Relaxed structures: Zn(0001) on ZrO2(001) (baddeleyite structure)

The metal film is strained to fit the substrate, and the learned potential PET-MAD placed it. DFT then relaxed the substrate's upper half and the film's two nearest planes, with the rest of the film rigid.

The strained film alone (56 Zn atoms), relaxed in r2SCAN+rVV10:
56
Lattice="5.1307 0 0 0 15.6971 0 0 0 30.7722" pbc="T T F"
Zn 0.72 1.203 17.846
Zn 2.181 3.446 17.846
Zn 5.112 7.929 17.832
Zn 0.354 12.414 17.829
Zn 2.921 12.42 17.839
Zn 1.822 14.668 17.832
Zn 4.388 14.661 17.829
Zn 3.289 1.208 17.859
Zn 4.748 3.445 17.872
Zn 1.079 5.69 17.862
Zn 3.647 5.679 17.877
Zn 2.544 7.935 17.859
Zn 1.448 10.172 17.856
Zn 4.016 10.168 17.865
Zn 1.984 0.426 20.236
Zn 0.885 2.67 20.225
Zn 3.449 2.67 20.239
Zn 2.356 4.915 20.235
Zn 1.253 7.159 20.246
Zn 3.819 7.156 20.232
Zn 0.15 9.402 20.241
Zn 2.716 9.4 20.239
Zn 1.618 11.646 20.235
Zn 4.181 11.647 20.223
Zn 0.512 13.886 20.191
Zn 3.078 13.881 20.235
Zn 4.551 0.428 20.259
Zn 4.921 4.916 20.257
Zn 0.743 1.192 22.58
Zn 3.309 1.192 22.58
Zn 2.209 3.434 22.58
Zn 4.774 3.434 22.58
Zn 1.11 5.677 22.58
Zn 3.675 5.677 22.58
Zn 0.01 7.919 22.58
Zn 2.576 7.919 22.58
Zn 1.476 10.162 22.58
Zn 4.042 10.162 22.58
Zn 0.377 12.404 22.58
Zn 2.942 12.404 22.58
Zn 1.843 14.646 22.58
Zn 4.408 14.646 22.58
Zn 1.965 0.444 24.95
Zn 4.53 0.444 24.95
Zn 0.865 2.687 24.95
Zn 3.431 2.687 24.95
Zn 2.331 4.929 24.95
Zn 4.896 4.929 24.95
Zn 1.232 7.172 24.95
Zn 3.797 7.172 24.95
Zn 0.132 9.414 24.95
Zn 2.698 9.414 24.95
Zn 1.598 11.657 24.95
Zn 4.164 11.657 24.95
Zn 0.499 13.899 24.95
Zn 3.064 13.899 24.95

The substrate's slab alone (48 O and 24 Zr atoms), relaxed in r2SCAN+rVV10:
72
Lattice="5.1307 0 0 0 15.6971 0 0 0 30.7722" pbc="T T F"
O 1.502 1.522 5.5
O 1.502 6.755 5.5
O 1.502 11.987 5.5
O 3.831 4.196 5.853
O 3.831 9.428 5.853
O 3.831 14.66 5.853
Zr 0.28 0.241 6.418
Zr 0.28 5.473 6.418
Zr 0.28 10.706 6.418
Zr 2.656 2.786 6.655
Zr 2.656 8.018 6.655
Zr 2.656 13.25 6.655
O 4.166 1.551 7.164
O 4.166 6.784 7.164
O 4.166 12.016 7.164
O 1.073 3.913 7.59
O 1.073 9.145 7.59
O 1.073 14.378 7.59
O 1.43 1.223 8.071
O 1.43 6.456 8.071
O 1.43 11.688 8.071
O 3.413 3.55 8.598
O 3.413 8.783 8.598
O 3.413 14.015 8.598
Zr 5.085 2.394 9.004
Zr 5.085 7.626 9.004
Zr 5.085 12.858 9.004
Zr 2.214 4.996 9.369
Zr 2.214 10.229 9.369
Zr 2.214 15.461 9.369
O 3.872 0.945 9.763
O 3.872 6.177 9.763
O 3.872 11.41 9.763
O 0.624 3.881 10.402
O 0.624 9.114 10.402
O 0.624 14.346 10.402
O 1.077 1.329 10.714
O 1.077 6.562 10.714
O 1.077 11.794 10.714
O 3.002 4.274 11.239
O 3.002 9.506 11.239
O 3.002 14.738 11.239
Zr 4.639 0.237 11.675
Zr 4.639 5.469 11.675
Zr 4.639 10.702 11.675
Zr 1.778 2.849 12.033
Zr 1.778 8.081 12.033
Zr 1.778 13.313 12.033
O 3.437 1.673 12.448
O 3.437 6.906 12.448
O 3.437 12.138 12.448
O 0.306 4.016 12.957
O 0.306 9.249 12.957
O 0.306 14.481 12.957
O 0.647 1.33 13.477
O 0.647 6.562 13.477
O 0.647 11.794 13.477
O 2.706 3.705 13.861
O 2.706 8.937 13.861
O 2.706 14.17 13.861
Zr 4.199 2.454 14.391
Zr 4.199 7.686 14.391
Zr 4.199 12.918 14.391
Zr 1.453 5.005 14.624
Zr 1.453 10.237 14.624
Zr 1.453 15.469 14.624
O 3.021 1.054 15.202
O 3.021 6.287 15.202
O 3.021 11.519 15.202
O 0.226 3.724 15.535
O 0.226 8.956 15.535
O 0.226 14.188 15.535

The strained film alone (56 Zn atoms), relaxed in r2SCAN+rVV10:
56
Lattice="5.1307 0 0 0 15.6971 0 0 0 30.7722" pbc="T T F"
Zn 0.42 1.257 17.616
Zn 2.985 1.257 17.616
Zn 1.885 3.499 17.616
Zn 4.451 3.499 17.616
Zn 0.786 5.742 17.616
Zn 3.351 5.742 17.616
Zn 2.252 7.984 17.616
Zn 4.817 7.984 17.616
Zn 1.152 10.226 17.616
Zn 3.718 10.226 17.616
Zn 0.053 12.469 17.616
Zn 2.618 12.469 17.616
Zn 1.519 14.711 17.616
Zn 4.084 14.711 17.616
Zn 1.691 0.478 20.02
Zn 4.257 0.478 20.02
Zn 0.592 2.72 20.02
Zn 3.157 2.72 20.02
Zn 2.058 4.963 20.02
Zn 4.623 4.963 20.02
Zn 0.958 7.205 20.02
Zn 3.524 7.205 20.02
Zn 2.424 9.448 20.02
Zn 4.99 9.448 20.02
Zn 1.325 11.69 20.02
Zn 3.89 11.69 20.02
Zn 0.225 13.932 20.02
Zn 2.791 13.932 20.02
Zn 0.458 1.245 22.361
Zn 3.024 1.245 22.361
Zn 1.924 3.487 22.361
Zn 4.49 3.487 22.361
Zn 0.825 5.73 22.361
Zn 3.39 5.73 22.361
Zn 2.291 7.972 22.361
Zn 4.856 7.972 22.361
Zn 1.191 10.215 22.361
Zn 3.757 10.215 22.361
Zn 0.092 12.457 22.361
Zn 2.657 12.457 22.361
Zn 1.558 14.7 22.361
Zn 4.123 14.7 22.361
Zn 1.68 0.497 24.731
Zn 4.245 0.497 24.731
Zn 0.581 2.74 24.731
Zn 3.146 2.74 24.731
Zn 2.046 4.982 24.731
Zn 4.612 4.982 24.731
Zn 0.947 7.225 24.731
Zn 3.512 7.225 24.731
Zn 2.413 9.467 24.731
Zn 4.978 9.467 24.731
Zn 1.313 11.71 24.731
Zn 3.879 11.71 24.731
Zn 0.214 13.952 24.731
Zn 2.779 13.952 24.731
